Relaxed surfaces of MnAl2Si (P63/mmc)

Miller indices refer to the conventional cell with roughly a = 4.0 Å, c = 8.0 Å. A slab's termination, or an adsorbate's site, needn't be the most stable one. Unless it was free, the lattice is the bulk crystal's, which may come from another functional.

A (21-30) slab (32 Al, 16 Mn and 16 Si atoms, net moment 1.5 μB), relaxed in r2SCAN:
64
Lattice="7.9433 0 0 0 10.5477 0 0 0 24.7036" pbc="T T F"
Si 1.986 0.073 7.189
Mn 1.986 2.372 7.394
Al 4.627 2.175 7.529
Al 7.288 2.175 7.529
Mn 5.957 4.497 7.801
Al 0.653 4.551 7.935
Al 3.319 4.551 7.935
Si 5.957 6.771 8.36
Si 1.986 6.824 8.481
Al 4.574 9.081 8.722
Al 7.341 9.081 8.722
Mn 1.986 9.054 8.828
Mn 5.957 0.69 9.248
Al 0.64 0.741 9.303
Al 3.332 0.741 9.303
Si 5.957 2.988 9.727
Si 1.986 3.063 9.739
Mn 1.986 5.312 10.2
Al 4.586 5.314 10.172
Al 7.329 5.314 10.172
Mn 5.957 7.532 10.543
Al 0.637 7.607 10.583
Al 3.334 7.607 10.583
Si 1.986 9.815 11.051
Si 5.957 9.802 11.064
Al 4.608 1.545 11.474
Al 7.307 1.545 11.474
Mn 1.986 1.556 11.467
Al 0.638 3.826 11.93
Al 3.334 3.826 11.93
Mn 5.957 3.822 11.866
Si 1.986 6.111 12.335
Si 5.957 6.069 12.369
Mn 1.986 8.359 12.837
Al 4.609 8.354 12.774
Al 7.306 8.354 12.774
Al 0.637 0.088 13.229
Al 3.335 0.088 13.229
Mn 5.957 0.077 13.237
Si 1.986 2.379 13.639
Si 5.957 2.365 13.653
Al 4.609 4.574 14.12
Al 7.306 4.574 14.12
Mn 1.986 4.648 14.161
Al 0.614 6.867 14.532
Al 3.358 6.867 14.532
Mn 5.957 6.869 14.504
Si 5.957 9.118 14.965
Si 1.986 9.193 14.977
Al 4.612 0.892 15.4
Al 7.303 0.892 15.4
Mn 1.986 0.943 15.455
Mn 5.957 3.126 15.876
Al 0.603 3.099 15.982
Al 3.369 3.099 15.982
Si 5.957 5.356 16.223
Si 1.986 5.409 16.344
Al 4.625 7.63 16.768
Al 7.29 7.63 16.768
Mn 1.986 7.684 16.903
Al 0.655 10.006 17.175
Al 3.317 10.006 17.175
Mn 5.957 9.809 17.31
Si 5.957 1.56 17.514
